Relaxed surfaces of PbHfSi2O8 (Pmma)

Miller indices refer to the conventional cell with roughly a = 6.6 Å, b = 6.6 Å, c = 6.1 Å. A slab's termination, or an adsorbate's site, needn't be the most stable one. Unless it was free, the lattice is the bulk crystal's, which may come from another functional.

A (100) slab (4 Hf, 32 O, 4 Pb and 8 Si atoms), relaxed in r2SCAN+rVV10:
48
Lattice="6.0617 0 0 0 6.6225 0 0 0 27.3882" pbc="T T F"
O 4.948 0 7.464
O 4.04 3.311 7.583
Si 3.782 0 8.601
O 2.675 1.222 8.579
O 0.388 2.169 8.61
Si 5.243 3.311 8.641
O 0.388 4.453 8.61
O 2.675 5.401 8.579
Pb 0.668 0 8.696
Hf 2.345 3.311 8.807
O 4.765 0 9.928
O 4.256 3.311 9.981
O 1.192 0 10.805
O 1.869 3.311 10.826
Si 2.282 0 12.023
Pb 5.287 0 12.026
O 3.313 1.257 12.04
O 5.709 2.132 12.043
Si 0.776 3.311 12.043
O 5.709 4.49 12.043
O 3.313 5.366 12.04
Hf 3.798 3.311 12.052
O 1.198 0 13.238
O 1.85 3.311 13.259
O 4.212 3.311 14.13
O 4.864 0 14.15
O 2.749 1.257 15.348
O 0.352 2.132 15.346
Hf 2.264 3.311 15.336
Si 5.285 3.311 15.345
O 0.352 4.49 15.346
O 2.749 5.366 15.348
Pb 0.775 0 15.362
Si 3.78 0 15.365
O 4.87 0 16.583
O 4.193 3.311 16.563
O 1.805 3.311 17.407
O 1.297 0 17.461
Hf 3.717 3.311 18.581
Pb 5.393 0 18.693
Si 0.819 3.311 18.747
Si 2.28 0 18.787
O 3.387 1.222 18.809
O 5.674 2.169 18.778
O 5.674 4.453 18.778
O 3.387 5.401 18.809
O 2.022 3.311 19.805
O 1.114 0 19.924

A (010) slab (4 Hf, 32 O, 4 Pb and 8 Si atoms), relaxed in r2SCAN+rVV10 with the first 20 atoms held:
48
Lattice="6.0617 0 0 0 6.631 0 0 0 27.3631" pbc="T T F"
O 4.853 0.448 11.988
Pb 0.751 1.658 11.988
Si 3.763 1.658 11.988
O 4.853 2.867 11.988
O 1.209 3.764 11.988
Si 2.299 4.973 11.988
Pb 5.31 4.973 11.988
O 1.209 6.183 11.988
O 2.733 1.658 13.241
O 3.329 4.973 13.241
O 0.36 1.658 14.123
O 5.702 4.973 14.123
O 4.209 0.437 15.299
Hf 2.281 1.658 15.299
Si 5.284 1.658 15.299
O 4.209 2.879 15.299
O 1.853 3.752 15.299
Si 0.778 4.973 15.299
Hf 3.781 4.973 15.299
O 1.853 6.194 15.299
O 0.492 1.658 7.516
O 5.57 4.973 7.516
O 4.174 0.465 8.549
O 4.174 2.851 8.549
O 1.888 3.78 8.549
O 1.888 6.166 8.549
Si 5.319 1.658 8.554
Si 0.743 4.973 8.554
Hf 2.198 1.658 8.728
Hf 3.863 4.973 8.728
O 0.319 1.658 9.864
O 5.743 4.973 9.864
O 2.721 1.658 10.73
O 3.341 4.973 10.73
O 0.361 1.658 16.485
O 5.701 4.973 16.485
O 2.819 1.658 17.329
O 3.243 4.973 17.329
Pb 0.818 1.658 18.596
Pb 5.244 4.973 18.596
Si 3.738 1.658 18.686
Si 2.324 4.973 18.686
O 4.901 0.486 18.752
O 4.901 2.83 18.752
O 1.16 3.801 18.752
O 1.16 6.145 18.752
O 2.583 1.658 19.827
O 3.479 4.973 19.827

A (110) slab (6 Hf, 48 O, 6 Pb and 12 Si atoms), relaxed in r2SCAN+rVV10:
72
Lattice="6.0617 0 0 0 9.3717 0 0 0 28.4875" pbc="T T F"
O 2.478 0.686 7.326
O 4.972 1.951 7.372
O 5.514 5.155 7.529
O 2.085 6.382 7.475
Pb 0.688 1.226 8.335
Si 3.743 1.258 8.255
Si 0.774 5.795 8.273
Hf 3.791 5.814 8.534
O 4.756 0.193 9.039
O 5.752 6.796 9.133
O 2.857 2.184 9.264
O 1.756 4.87 9.265
O 3.322 7.291 9.848
O 1.234 9.111 9.826
O 0.322 2.62 9.93
O 4.212 4.406 9.947
Si 2.296 8.23 10.698
Pb 5.325 8.228 10.687
Hf 2.271 3.493 10.757
Si 5.284 3.491 10.773
O 4.204 2.654 11.64
O 0.358 4.308 11.602
O 1.216 7.383 11.568
O 3.344 9.103 11.576
O 5.696 0.341 12.228
O 1.848 2.013 12.215
O 2.722 4.984 12.187
O 4.863 6.706 12.198
Si 0.771 1.156 13.077
Hf 3.775 1.159 13.076
Pb 0.754 5.867 13.064
Si 3.771 5.861 13.067
O 1.851 0.292 13.931
O 5.701 1.981 13.918
O 4.85 4.998 13.929
O 2.741 6.755 13.949
O 3.321 2.604 14.539
O 1.211 4.361 14.558
O 0.361 7.379 14.569
O 4.211 9.068 14.556
Si 2.29 3.498 15.42
Pb 5.308 3.493 15.423
Hf 2.287 8.2 15.411
Si 5.291 8.204 15.411
O 1.198 2.654 16.289
O 3.339 4.376 16.301
O 4.214 7.346 16.272
O 0.365 9.019 16.259
O 1.858 6.706 16.847
O 2.718 0.257 16.911
O 4.845 1.977 16.919
O 5.703 5.052 16.886
Si 0.778 5.869 17.715
Hf 3.791 5.866 17.73
Pb 0.736 1.132 17.801
Si 3.766 1.13 17.79
O 1.85 4.954 18.541
O 2.739 2.069 18.64
O 5.74 6.74 18.557
O 4.828 0.248 18.662
O 4.306 4.49 19.223
O 3.205 7.176 19.224
O 0.31 2.564 19.354
O 1.306 9.167 19.448
Hf 2.271 3.546 19.954
Si 5.288 3.565 20.215
Si 2.318 8.102 20.232
Pb 5.374 8.134 20.153
O 3.977 2.977 21.013
O 0.547 4.204 20.958
O 1.09 7.408 21.116
O 3.584 8.674 21.161

A (100) slab (6 Hf, 48 O, 6 Pb and 12 Si atoms), relaxed in r2SCAN+rVV10 with the first 28 atoms held:
72
Lattice="6.0617 0 0 0 6.6225 0 0 0 34.0192" pbc="T T F"
O 1.209 0 13.246
O 1.853 3.311 13.257
O 4.853 0 14.142
O 4.209 3.311 14.131
Pb 0.751 0 15.352
Si 3.763 0 15.352
O 2.733 1.253 15.352
O 0.36 2.135 15.352
Hf 2.281 3.311 15.352
Si 5.284 3.311 15.352
O 0.36 4.488 15.352
O 2.733 5.37 15.352
O 4.853 0 16.561
O 4.209 3.311 16.573
O 1.853 3.311 17.447
O 1.209 0 17.458
Si 2.299 0 18.667
Pb 5.31 0 18.667
O 3.329 1.253 18.667
O 5.702 2.135 18.667
Si 0.778 3.311 18.667
Hf 3.781 3.311 18.667
O 5.702 4.488 18.667
O 3.329 5.37 18.667
O 1.209 0 19.877
O 1.853 3.311 19.888
O 4.853 0 20.773
O 4.209 3.311 20.762
O 4.945 0 7.46
O 4.038 3.311 7.584
Si 3.78 0 8.597
O 2.672 1.222 8.577
O 0.385 2.169 8.611
Si 5.24 3.311 8.642
O 0.385 4.453 8.611
O 2.672 5.401 8.577
Pb 0.666 0 8.693
Hf 2.342 3.311 8.808
O 4.764 0 9.923
O 4.253 3.311 9.982
O 1.189 0 10.808
O 1.865 3.311 10.826
Si 2.282 0 12.023
Pb 5.288 0 12.019
O 3.313 1.257 12.035
O 5.708 2.132 12.047
Si 0.776 3.311 12.047
O 5.708 4.491 12.047
O 3.313 5.366 12.035
Hf 3.793 3.311 12.054
Pb 0.774 0 22
Si 3.78 0 21.996
O 2.749 1.257 21.984
O 0.353 2.132 21.972
Hf 2.268 3.311 21.965
Si 5.286 3.311 21.972
O 0.353 4.491 21.972
O 2.749 5.366 21.984
O 4.873 0 23.212
O 4.196 3.311 23.194
O 1.808 3.311 24.037
O 1.298 0 24.097
Hf 3.72 3.311 25.211
Pb 5.396 0 25.326
Si 2.282 0 25.422
O 3.39 1.222 25.442
O 5.676 2.169 25.409
Si 0.821 3.311 25.377
O 5.676 4.453 25.409
O 3.39 5.401 25.442
O 2.024 3.311 26.435
O 1.117 0 26.559
